Relaxed structures from a DFT study of the Σ55 (756)[11-2] symmetric tilt grain boundary in bcc Ta

They can include metastable forms and reference structures, such as a clean host or a free molecule. Learned potentials proposed many of the starting structures, and made any amorphous part.

One form of the boundary (Ta84), relaxed in r2SCAN:
84
Lattice="8.0951 0 0 -1.3492 7.0752 0 0 0 26.7098" pbc="T T T"
Ta 6.09 6.468 0.142
Ta 2.115 4.128 0.422
Ta 6.101 1.857 0.637
Ta 0.75 6.612 0.796
Ta 4.728 4.248 1.565
Ta 0.758 1.903 1.795
Ta -0.59 4.366 1.895
Ta 3.397 6.722 1.913
Ta 3.424 2.046 2.835
Ta 6.165 2.002 3.279
Ta 2.047 4.335 3.292
Ta 6.007 6.557 3.336
Ta 0.695 6.768 3.362
Ta -0.691 4.189 4.464
Ta 3.326 6.58 4.663
Ta 0.706 1.746 4.845
Ta 4.598 4.012 4.996
Ta 0.57 6.292 5.84
Ta 6.054 1.613 5.904
Ta 2.004 3.922 6.154
Ta 5.938 6.203 6.431
Ta 3.301 1.511 6.723
Ta 7.345 3.774 7.159
Ta 3.32 6.108 7.412
Ta 0.638 1.34 7.739
Ta 4.632 3.652 8.002
Ta 0.609 5.975 8.478
Ta 6.007 1.223 8.659
Ta 1.995 3.518 9.002
Ta 5.988 5.843 9.304
Ta 3.316 1.118 9.632
Ta 7.368 3.402 9.933
Ta 3.324 5.713 10.247
Ta 0.641 0.958 10.596
Ta 4.647 3.288 10.903
Ta 0.62 5.596 11.238
Ta 6.017 0.827 11.442
Ta 2.01 3.163 11.871
Ta 6.004 5.489 12.161
Ta 3.304 0.725 12.478
Ta 7.372 3.037 12.659
Ta 3.328 5.324 13.109
Ta 0.656 0.608 13.497
Ta 4.631 2.947 13.777
Ta 0.645 5.218 13.991
Ta 5.996 0.463 14.151
Ta 2.018 2.828 14.92
Ta 5.988 5.172 15.15
Ta 7.336 2.709 15.25
Ta 3.349 0.353 15.268
Ta 3.322 5.03 16.19
Ta 4.699 2.74 16.647
Ta 0.581 5.073 16.634
Ta 6.051 0.307 16.717
Ta 0.739 0.518 16.691
Ta 7.437 2.886 17.819
Ta 3.42 0.496 18.018
Ta 6.04 5.329 18.2
Ta 2.147 3.064 18.351
Ta 6.176 0.783 19.195
Ta 0.692 5.462 19.259
Ta 4.742 3.153 19.509
Ta 0.808 0.872 19.786
Ta 3.445 5.564 20.078
Ta -0.599 3.301 20.514
Ta 3.426 0.967 20.767
Ta 6.108 5.735 21.094
Ta 2.114 3.423 21.357
Ta 6.137 1.101 21.833
Ta 0.739 5.852 22.014
Ta 4.751 3.557 22.357
Ta 0.758 1.233 22.659
Ta 3.43 5.957 22.986
Ta -0.622 3.673 23.288
Ta 3.422 1.362 23.602
Ta 6.105 6.117 23.951
Ta 2.099 3.787 24.258
Ta 6.126 1.479 24.593
Ta 0.729 6.248 24.797
Ta 4.736 3.912 25.226
Ta 0.742 1.586 25.516
Ta 3.442 6.35 25.833
Ta -0.626 4.038 26.014
Ta 3.418 1.751 26.464

One form of the boundary (Ta82), relaxed in r2SCAN:
82
Lattice="8.0951 0 0 -1.3492 7.0752 0 0 0 26.1088" pbc="T T T"
Ta 2.194 1.813 0.093
Ta 6.18 4.157 0.076
Ta 4.841 6.65 0.826
Ta 4.774 1.904 1.392
Ta 0.632 4.181 1.386
Ta -0.559 6.684 1.427
Ta 3.43 4.363 1.453
Ta 1.964 1.94 2.656
Ta 5.97 4.384 2.825
Ta 2.049 6.59 2.855
Ta 7.237 1.822 2.965
Ta 3.197 4.142 3.952
Ta -0.751 6.515 4.048
Ta 4.623 1.767 4.277
Ta 0.472 4.017 4.503
Ta 4.582 6.429 4.829
Ta 1.863 1.607 5.3
Ta 5.94 3.955 5.558
Ta 1.905 6.253 5.817
Ta 7.244 1.477 6.12
Ta 3.214 3.815 6.574
Ta -0.814 6.128 6.792
Ta 4.607 1.355 7.109
Ta 0.499 3.674 7.417
Ta 4.584 6.03 7.744
Ta 1.874 1.219 8.052
Ta 5.951 3.558 8.392
Ta 1.873 5.875 8.683
Ta 7.277 1.119 9.023
Ta 3.226 3.426 9.281
Ta -0.796 5.746 9.644
Ta 4.579 1.004 9.952
Ta 0.503 3.308 10.285
Ta 4.582 5.634 10.519
Ta 1.88 0.825 10.879
Ta 5.962 3.186 11.276
Ta 1.841 5.523 11.56
Ta 7.302 0.733 11.822
Ta 3.198 3.042 11.954
Ta -0.785 5.379 12.616
Ta 4.577 0.635 12.86
Ta 0.566 2.919 13.131
Ta 4.552 5.263 13.147
Ta 1.905 0.425 13.88
Ta 6.113 2.895 14.44
Ta 1.972 5.171 14.446
Ta 7.305 0.392 14.482
Ta 3.316 2.712 14.507
Ta 4.782 5.135 15.71
Ta 4.697 0.485 15.91
Ta 0.776 2.691 15.879
Ta -0.491 5.253 16.02
Ta 3.549 2.933 17.006
Ta 7.497 0.56 17.102
Ta 2.123 5.308 17.332
Ta 6.274 3.058 17.558
Ta 2.164 0.646 17.884
Ta 4.883 5.468 18.355
Ta 0.805 3.121 18.612
Ta 4.841 0.822 18.872
Ta -0.498 5.598 19.174
Ta 3.532 3.26 19.629
Ta 7.56 0.947 19.846
Ta 2.138 5.72 20.164
Ta 6.246 3.401 20.471
Ta 2.162 1.045 20.798
Ta 4.872 5.856 21.107
Ta 0.794 3.517 21.447
Ta 4.873 1.2 21.738
Ta -0.531 5.956 22.078
Ta 3.52 3.649 22.335
Ta 7.542 1.329 22.699
Ta 2.167 6.071 23.006
Ta 6.242 3.767 23.34
Ta 2.164 1.441 23.574
Ta 4.866 6.25 23.934
Ta 0.784 3.889 24.33
Ta 4.905 1.552 24.614
Ta -0.556 6.342 24.876
Ta 3.548 4.033 25.008
Ta 7.531 1.696 25.67
Ta 2.169 6.44 25.914

One form of the boundary (Ta84), relaxed in r2SCAN:
84
Lattice="8.0951 0 0 -1.3492 7.0752 0 0 0 26.7193" pbc="T T T"
Ta 6.19 6.271 0.102
Ta 2.212 3.928 0.387
Ta 6.193 1.643 0.638
Ta 0.856 6.409 0.771
Ta 4.838 4.073 1.449
Ta 0.826 1.738 1.679
Ta -0.496 4.189 1.951
Ta 3.479 6.529 1.954
Ta 3.492 1.945 2.705
Ta 6.187 1.973 3.293
Ta 2.07 4.275 3.27
Ta 6.03 6.548 3.255
Ta 0.723 6.737 3.33
Ta -0.747 4.301 4.515
Ta 0.695 1.881 4.732
Ta 3.257 6.753 4.694
Ta 4.528 4.188 4.841
Ta 0.479 6.5 5.829
Ta 5.98 1.812 5.912
Ta 1.91 4.134 6.145
Ta 5.854 6.392 6.372
Ta 3.213 1.721 6.677
Ta 7.244 3.982 7.174
Ta 3.22 6.328 7.416
Ta 0.548 1.55 7.698
Ta 4.524 3.851 7.967
Ta 0.504 6.187 8.46
Ta 5.911 1.432 8.65
Ta 1.897 3.727 8.978
Ta 5.89 6.054 9.275
Ta 3.214 1.328 9.609
Ta 7.265 3.607 9.93
Ta 3.226 5.928 10.226
Ta 0.546 1.171 10.57
Ta 4.55 3.495 10.868
Ta 0.523 5.809 11.225
Ta 5.917 1.047 11.428
Ta 1.904 3.367 11.838
Ta 5.908 5.697 12.127
Ta 3.201 0.933 12.477
Ta 7.271 3.248 12.681
Ta 3.227 5.523 13.069
Ta 0.555 0.804 13.461
Ta 4.534 3.147 13.746
Ta 0.553 5.432 13.997
Ta 5.89 0.666 14.13
Ta 1.908 3.002 14.809
Ta 5.92 5.337 15.038
Ta 3.267 0.547 15.314
Ta 7.242 2.886 15.311
Ta 3.254 5.13 16.064
Ta 0.716 0.528 16.615
Ta 4.676 2.8 16.629
Ta 6.023 0.339 16.69
Ta 0.559 5.102 16.653
Ta 7.493 2.774 17.875
Ta 3.489 0.322 18.054
Ta 6.051 5.195 18.091
Ta 2.218 2.888 18.2
Ta 6.267 0.576 19.189
Ta 0.766 5.263 19.272
Ta 4.836 2.941 19.505
Ta 0.892 0.683 19.731
Ta 3.533 5.354 20.037
Ta -0.498 3.093 20.533
Ta 3.526 0.747 20.776
Ta 6.198 5.525 21.058
Ta 2.222 3.224 21.327
Ta 6.242 0.888 21.82
Ta 0.835 5.643 22.01
Ta 4.849 3.348 22.338
Ta 0.856 1.021 22.635
Ta 3.532 5.747 22.969
Ta -0.52 3.468 23.29
Ta 3.52 1.147 23.586
Ta 6.2 5.905 23.93
Ta 2.196 3.58 24.227
Ta 6.223 1.267 24.584
Ta 0.829 6.028 24.787
Ta 4.842 3.708 25.197
Ta 0.838 1.378 25.486
Ta 3.545 6.142 25.836
Ta -0.525 3.827 26.041
Ta 3.519 1.553 26.428

One form of the boundary (Ta160), relaxed in r2SCAN:
160
Lattice="8.0951 0 0 -2.6984 14.1504 0 0 0 25.4394" pbc="T T T"
Ta -2.001 11.019 0.331
Ta 3.358 1.636 0.494
Ta 2.08 8.712 0.55
Ta 6.063 6.425 0.767
Ta 4.807 13.444 0.845
Ta 2.032 4.1 0.971
Ta 6.106 1.784 1.133
Ta 0.726 11.148 1.116
Ta 4.757 8.834 1.542
Ta 0.692 6.569 1.7
Ta 4.663 4.19 2.031
Ta -0.682 13.613 2.004
Ta 3.458 11.217 2.214
Ta 0.683 1.911 2.27
Ta -0.65 8.961 2.448
Ta 2.11 13.71 2.377
Ta -0.686 4.37 2.628
Ta 3.383 6.654 2.603
Ta -2.062 11.339 3.416
Ta 2.088 9.007 3.574
Ta 3.277 1.921 3.676
Ta 6.081 2.076 3.681
Ta 2.008 4.408 3.713
Ta 6.096 6.716 3.706
Ta 0.705 11.482 3.723
Ta 4.747 13.771 3.701
Ta 4.748 9.069 4.61
Ta 0.715 6.767 4.76
Ta 1.992 13.769 4.928
Ta 0.693 1.844 5.115
Ta 3.383 11.355 5.147
Ta 4.67 4.179 5.184
Ta -0.614 4.354 5.173
Ta 3.491 6.67 5.242
Ta -0.637 9.077 5.158
Ta -0.791 13.504 5.417
Ta 6.034 1.731 6.222
Ta 0.725 11.166 6.329
Ta 2.008 4.048 6.425
Ta 6.074 6.45 6.604
Ta 4.718 13.42 6.561
Ta 2.121 8.714 6.688
Ta 3.278 1.551 6.895
Ta 5.971 10.894 6.924
Ta 7.335 3.815 7.619
Ta 1.987 13.299 7.578
Ta 3.357 6.135 7.746
Ta -0.604 8.552 7.81
Ta 0.678 1.378 7.912
Ta 3.366 10.853 8.045
Ta 4.628 3.718 8.253
Ta 0.619 6.098 8.423
Ta -0.738 13.098 8.398
Ta 4.716 8.397 8.583
Ta 6.019 1.293 8.923
Ta 0.678 10.684 9.037
Ta 1.983 3.61 9.198
Ta 6.048 5.956 9.428
Ta 4.704 12.98 9.377
Ta 2.035 8.251 9.636
Ta 3.31 1.158 9.761
Ta 6.04 10.539 9.884
Ta 7.38 3.493 10.255
Ta 3.332 5.806 10.431
Ta 2.01 12.879 10.357
Ta -0.671 8.12 10.605
Ta 0.618 1.033 10.723
Ta 3.37 10.429 10.898
Ta 4.663 3.358 11.088
Ta -0.709 12.735 11.19
Ta 0.639 5.708 11.364
Ta 4.717 7.981 11.522
Ta 6.053 0.923 11.737
Ta 0.693 10.295 11.848
Ta 1.942 3.254 12.042
Ta 4.67 12.629 12.2
Ta 6.039 5.549 12.327
Ta 3.333 0.789 12.504
Ta 2.015 7.867 12.522
Ta 6.064 10.149 12.675
Ta 7.397 3.132 13.051
Ta 2.039 12.514 13.214
Ta 3.317 5.438 13.269
Ta -0.667 7.725 13.487
Ta 0.589 0.707 13.564
Ta 3.365 10.05 13.69
Ta 4.67 3.002 13.835
Ta -0.709 12.366 13.853
Ta 0.639 5.316 14.262
Ta 4.704 7.582 14.42
Ta 6.078 0.538 14.723
Ta 0.734 9.96 14.751
Ta 1.938 2.933 14.934
Ta 4.713 12.239 14.99
Ta 3.287 0.44 15.096
Ta 6.046 5.19 15.168
Ta 2.013 7.497 15.323
Ta 6.083 9.781 15.348
Ta 7.459 2.812 16.136
Ta 3.309 5.143 16.294
Ta 0.65 0.379 16.42
Ta 4.691 2.669 16.443
Ta -0.699 7.435 16.425
Ta 3.389 9.742 16.433
Ta -0.684 12.075 16.4
Ta 2.119 12.229 16.396
Ta 0.648 5.081 17.33
Ta 4.682 7.383 17.479
Ta 3.404 0.382 17.648
Ta 4.704 12.306 17.834
Ta 2.014 2.795 17.866
Ta 6.033 5.074 17.878
Ta 6.011 9.796 17.893
Ta 0.727 9.971 17.904
Ta 1.906 7.48 17.962
Ta 6.188 0.647 18.136
Ta -0.638 12.42 18.941
Ta 4.671 2.985 19.048
Ta 3.388 10.103 19.145
Ta 0.678 0.73 19.281
Ta -0.677 7.701 19.324
Ta 3.275 5.436 19.408
Ta -0.574 3.256 19.644
Ta 2.119 12.599 19.615
Ta 3.41 0.852 20.298
Ta -1.938 10.335 20.338
Ta 6.001 5.599 20.529
Ta 2.04 8.016 20.466
Ta 4.719 12.772 20.632
Ta 2.031 3.297 20.764
Ta 0.769 10.433 20.973
Ta 6.135 1.052 21.117
Ta 4.777 8.052 21.143
Ta 0.681 5.754 21.302
Ta -0.622 12.857 21.643
Ta 4.719 3.467 21.757
Ta 3.414 10.54 21.918
Ta 0.693 1.171 22.096
Ta -0.651 8.194 22.148
Ta 3.361 5.9 22.356
Ta 2.087 12.992 22.481
Ta -0.644 3.611 22.604
Ta -1.983 10.657 22.974
Ta 3.387 1.271 23.076
Ta 2.065 8.344 23.151
Ta 6.068 6.03 23.325
Ta 4.779 13.118 23.443
Ta 2.027 3.722 23.618
Ta 0.734 10.793 23.808
Ta 6.106 1.415 23.91
Ta 4.757 8.442 24.084
Ta 0.68 6.169 24.242
Ta -0.656 13.228 24.457
Ta 4.704 3.855 24.568
Ta 3.455 10.896 24.762
Ta 0.727 1.522 24.92
Ta -0.643 8.601 25.047
Ta 3.382 6.283 25.241
Ta 2.064 13.362 25.224
Ta -0.668 4.001 25.395

One form of the boundary (Ta164), relaxed in r2SCAN:
164
Lattice="8.0951 0 0 -2.6984 14.1504 0 0 0 26.1198" pbc="T T T"
Ta -0.689 6.02 0.07
Ta -2.009 13.164 0.186
Ta 3.344 3.742 0.325
Ta 2.043 10.873 0.567
Ta 7.383 1.419 0.781
Ta 6.072 8.556 0.761
Ta 1.976 6.194 1.052
Ta 0.715 13.28 1.152
Ta 6.078 3.843 1.34
Ta 4.748 11.008 1.478
Ta 2.008 1.565 1.628
Ta 0.68 8.666 1.725
Ta 4.703 6.345 1.861
Ta 3.354 13.388 2.157
Ta 0.608 3.968 2.345
Ta -0.615 11.123 2.457
Ta 4.748 1.663 2.684
Ta 3.364 8.829 2.69
Ta -0.693 6.433 2.858
Ta 3.353 4.141 3.005
Ta -2.016 13.547 2.956
Ta 2.055 11.272 3.518
Ta 6.08 8.93 3.595
Ta 7.342 1.776 3.815
Ta 1.949 6.545 3.947
Ta 6.054 4.247 4.141
Ta 0.686 13.678 4.073
Ta 2.029 1.961 4.256
Ta 4.828 11.331 4.251
Ta 0.655 9 4.418
Ta 4.688 6.737 4.516
Ta 3.261 13.644 5.376
Ta 0.565 4.243 5.548
Ta -0.575 11.391 5.52
Ta 4.755 1.954 5.559
Ta 3.378 4.42 5.561
Ta -0.702 6.745 5.595
Ta 3.373 9.14 5.558
Ta -2.012 13.853 5.586
Ta 6.058 9.169 6.646
Ta 2.049 1.929 6.824
Ta 4.699 11.524 6.908
Ta 6.104 4.179 6.993
Ta 4.801 6.699 7.047
Ta 0.741 8.973 6.975
Ta 0.712 13.645 7.039
Ta 1.996 6.51 7.051
Ta 7.332 1.706 7.3
Ta 2.029 11.261 7.654
Ta 3.368 4.07 8.103
Ta -1.939 13.538 8.216
Ta -0.666 6.41 8.306
Ta 3.422 8.827 8.429
Ta 4.738 1.625 8.454
Ta -0.638 11.07 8.613
Ta 0.617 3.908 8.758
Ta 3.356 13.353 8.975
Ta 2.019 1.523 9.489
Ta 4.681 6.187 9.494
Ta 0.726 8.614 9.527
Ta 4.743 10.989 9.648
Ta 6.108 3.746 9.792
Ta 0.712 13.206 9.979
Ta 1.96 6.117 10.069
Ta 6.065 8.526 10.23
Ta 7.391 1.351 10.359
Ta 2.056 10.829 10.602
Ta 3.343 3.669 10.802
Ta -0.669 5.988 11.031
Ta -2.002 13.101 10.968
Ta 4.726 1.218 11.338
Ta 3.406 8.369 11.261
Ta -0.662 10.678 11.541
Ta 0.642 3.523 11.67
Ta 3.374 12.974 11.903
Ta 4.716 5.87 12.085
Ta 0.683 8.214 12.205
Ta 2.023 1.121 12.306
Ta 4.764 10.56 12.507
Ta 6.058 3.384 12.625
Ta 2.004 5.722 12.912
Ta 0.669 12.861 12.87
Ta 6.086 8.13 13.13
Ta 7.406 0.986 13.246
Ta 2.053 10.409 13.385
Ta 3.354 3.278 13.627
Ta -0.675 5.595 13.82
Ta -1.986 12.731 13.841
Ta 3.42 7.956 14.112
Ta 4.682 0.871 14.212
Ta -0.681 10.308 14.4
Ta 0.649 3.142 14.538
Ta 3.389 12.585 14.688
Ta 4.716 5.485 14.785
Ta 0.694 7.806 14.921
Ta 2.043 0.763 15.217
Ta 4.789 10.182 15.405
Ta 6.012 3.027 15.516
Ta 2.033 5.321 15.749
Ta 0.649 12.488 15.744
Ta 6.09 7.718 15.917
Ta 7.412 0.603 16.016
Ta 2.044 10.01 16.065
Ta 3.342 2.878 16.578
Ta -0.683 5.22 16.655
Ta -1.946 12.375 16.875
Ta 3.448 7.606 17.006
Ta 4.711 0.472 17.133
Ta -0.657 9.904 17.201
Ta 0.569 2.819 17.311
Ta 3.368 12.189 17.315
Ta 4.742 5.151 17.477
Ta 0.709 7.413 17.576
Ta 2.135 0.506 18.436
Ta 7.408 0.297 18.646
Ta 5.972 2.759 18.58
Ta 2.023 5.011 18.617
Ta 2.018 9.73 18.621
Ta 4.832 9.907 18.608
Ta 0.642 12.196 18.619
Ta 6.099 7.405 18.655
Ta -0.662 4.981 19.706
Ta 3.347 12.222 19.884
Ta 0.697 2.626 19.968
Ta 4.656 5.177 20.035
Ta 4.685 0.505 20.099
Ta 0.595 7.451 20.107
Ta 3.401 7.64 20.111
Ta -0.708 9.972 20.052
Ta -1.935 12.444 20.359
Ta 3.368 2.889 20.714
Ta 2.029 10.08 21.163
Ta 7.336 0.612 21.276
Ta 6.063 7.741 21.366
Ta 1.975 5.323 21.489
Ta 0.659 12.525 21.514
Ta 6.034 3.081 21.673
Ta 4.78 10.243 21.818
Ta 2.041 0.798 22.035
Ta 3.378 12.628 22.549
Ta 4.671 5.536 22.587
Ta 0.716 7.963 22.554
Ta 0.654 3.161 22.708
Ta -0.711 10.404 22.852
Ta 4.685 0.945 23.039
Ta 3.437 8.033 23.129
Ta -0.668 5.624 23.29
Ta -1.995 12.799 23.418
Ta 3.341 3.322 23.662
Ta 2.054 10.481 23.862
Ta 7.399 1.049 24.027
Ta 6.066 8.163 24.091
Ta 1.991 5.781 24.321
Ta 0.67 12.933 24.398
Ta 6.058 3.473 24.6
Ta 4.754 10.627 24.73
Ta 2.023 1.176 24.962
Ta 0.681 8.28 25.145
Ta 4.714 5.936 25.265
Ta 3.374 13.03 25.366
Ta 0.632 3.591 25.567
Ta -0.662 10.766 25.685
Ta 4.728 1.29 25.93
Ta 3.392 8.428 25.972

The cleaved cell (Ta84), relaxed in r2SCAN:
84
Lattice="8.0951 0 0 -1.3492 7.0752 0 0 0 39.7193" pbc="T T F"
Ta 7.205 4.322 7.041
Ta 3.288 6.703 7.356
Ta 0.601 1.936 7.571
Ta 4.525 4.206 7.771
Ta 0.506 6.56 8.04
Ta 5.987 1.923 8.323
Ta 1.818 4.244 8.616
Ta 5.906 6.459 8.823
Ta 3.206 1.704 9.104
Ta 7.26 4.021 9.656
Ta 3.239 6.352 9.929
Ta 0.535 1.59 10.232
Ta 4.549 3.894 10.502
Ta 0.513 6.233 10.831
Ta 5.913 1.471 11.127
Ta 1.886 3.774 11.453
Ta 5.926 6.095 11.748
Ta 3.218 1.328 12.068
Ta 7.275 3.637 12.421
Ta 3.225 5.948 12.692
Ta 0.554 1.186 13.043
Ta 4.556 3.516 13.329
Ta 0.533 5.837 13.668
Ta 5.929 1.061 13.898
Ta 1.912 3.379 14.297
Ta 5.935 5.704 14.602
Ta 3.212 0.933 14.943
Ta 7.288 3.249 15.179
Ta 3.239 5.52 15.539
Ta 0.57 0.8 15.94
Ta 4.548 3.145 16.211
Ta 0.567 5.427 16.475
Ta 5.9 0.667 16.589
Ta 1.924 2.997 17.257
Ta 5.938 5.328 17.496
Ta 3.278 0.543 17.779
Ta 7.263 2.88 17.799
Ta 3.27 5.116 18.513
Ta 6.034 0.316 19.147
Ta 0.731 0.502 19.094
Ta 4.686 2.782 19.098
Ta 0.579 5.075 19.142
Ta 7.491 2.736 20.364
Ta 3.49 0.285 20.516
Ta 6.05 5.164 20.544
Ta 2.219 2.852 20.649
Ta 6.254 0.539 21.656
Ta 0.755 5.234 21.757
Ta 4.829 2.911 21.98
Ta 0.882 0.652 22.208
Ta 3.523 5.321 22.514
Ta -0.512 3.058 23.01
Ta 3.514 0.711 23.245
Ta 6.193 5.488 23.512
Ta 2.209 3.189 23.794
Ta 6.234 0.853 24.277
Ta 0.824 5.61 24.481
Ta 4.846 3.317 24.806
Ta 0.853 0.993 25.109
Ta 3.52 5.72 25.438
Ta -0.528 3.448 25.771
Ta 3.498 1.121 26.07
Ta 6.194 5.88 26.387
Ta 2.175 3.557 26.704
Ta 6.213 1.254 27.03
Ta 0.805 5.996 27.297
Ta 4.851 3.691 27.656
Ta 0.815 1.384 27.966
Ta 3.513 6.135 28.273
Ta -0.547 3.836 28.579
Ta 3.494 1.523 28.897
Ta 6.188 6.265 29.212
Ta 2.165 3.954 29.501
Ta 6.223 1.644 29.787
Ta 0.798 6.384 30.071
Ta 4.846 4.074 30.607
Ta 0.797 1.752 30.902
Ta 3.451 6.607 31.101
Ta -0.476 4.291 31.4
Ta 3.5 1.853 31.678
Ta 6.155 6.577 31.943
Ta 2.224 4.293 32.152
Ta 6.278 2.004 32.362
Ta 0.739 6.689 32.678

The cleaved cell (Ta84), relaxed in r2SCAN:
84
Lattice="8.0951 0 0 -1.3492 7.0752 0 0 0 39.7193" pbc="T T F"
Ta 7.214 4.558 6.805
Ta 3.325 6.628 7.06
Ta 4.59 4.119 7.437
Ta 0.534 6.718 7.751
Ta 6.198 1.895 7.999
Ta 1.857 4.221 8.239
Ta 5.914 6.39 8.541
Ta 3.443 1.717 8.822
Ta -0.75 4.064 9.331
Ta 3.283 6.314 9.605
Ta 0.663 1.575 9.655
Ta 4.636 3.868 10.186
Ta 0.609 6.249 10.486
Ta 6.032 1.445 10.773
Ta 1.951 3.743 11.041
Ta 6.013 6.099 11.434
Ta 3.284 1.332 11.712
Ta 7.361 3.632 12.059
Ta 3.292 5.944 12.333
Ta 0.616 1.201 12.663
Ta 4.634 3.504 12.986
Ta 0.592 5.844 13.305
Ta 6.013 1.065 13.56
Ta 1.968 3.376 13.922
Ta 5.999 5.71 14.261
Ta 3.274 0.941 14.575
Ta 7.359 3.259 14.84
Ta 3.299 5.532 15.18
Ta 0.643 0.814 15.57
Ta 4.615 3.149 15.843
Ta 0.627 5.432 16.122
Ta 5.977 0.684 16.246
Ta 1.99 3.012 16.852
Ta 5.995 5.326 17.137
Ta 3.317 0.548 17.411
Ta 7.35 2.884 17.498
Ta 3.309 5.115 18.128
Ta 0.738 0.495 18.728
Ta 4.7 2.778 18.728
Ta 6.039 0.32 18.795
Ta 0.602 5.077 18.813
Ta 7.438 2.723 20.068
Ta 3.454 0.28 20.155
Ta 2.17 2.83 20.218
Ta 6.02 5.163 20.184
Ta 6.179 0.52 21.306
Ta 0.691 5.228 21.42
Ta 4.769 2.903 21.617
Ta 0.821 0.644 21.852
Ta 3.458 5.309 22.158
Ta 7.513 3.046 22.69
Ta 3.455 0.692 22.892
Ta 6.124 5.474 23.167
Ta 2.149 3.174 23.442
Ta 6.166 0.831 23.934
Ta 0.757 5.596 24.135
Ta 4.777 3.299 24.453
Ta 0.783 0.971 24.751
Ta 3.462 5.7 25.088
Ta -0.589 3.424 25.426
Ta 3.44 1.098 25.704
Ta 6.136 5.853 26.044
Ta 2.121 3.542 26.342
Ta 6.131 1.233 26.698
Ta 0.747 5.978 26.951
Ta 4.784 3.679 27.31
Ta 0.743 1.364 27.586
Ta 3.453 6.101 27.93
Ta -0.63 3.83 28.232
Ta 3.444 1.492 28.53
Ta 6.101 6.243 28.908
Ta 2.099 3.941 29.156
Ta 6.131 1.65 29.496
Ta 0.722 6.387 29.743
Ta 0.713 1.746 30.331
Ta 4.779 4.091 30.318
Ta 3.419 6.582 30.741
Ta -0.51 4.242 31.105
Ta 3.313 1.822 31.369
Ta 6.089 6.719 31.68
Ta 2.215 4.282 31.881
Ta 6.138 2.122 32.132
Ta 0.584 6.691 32.403
Ta 0.707 2.138 32.914
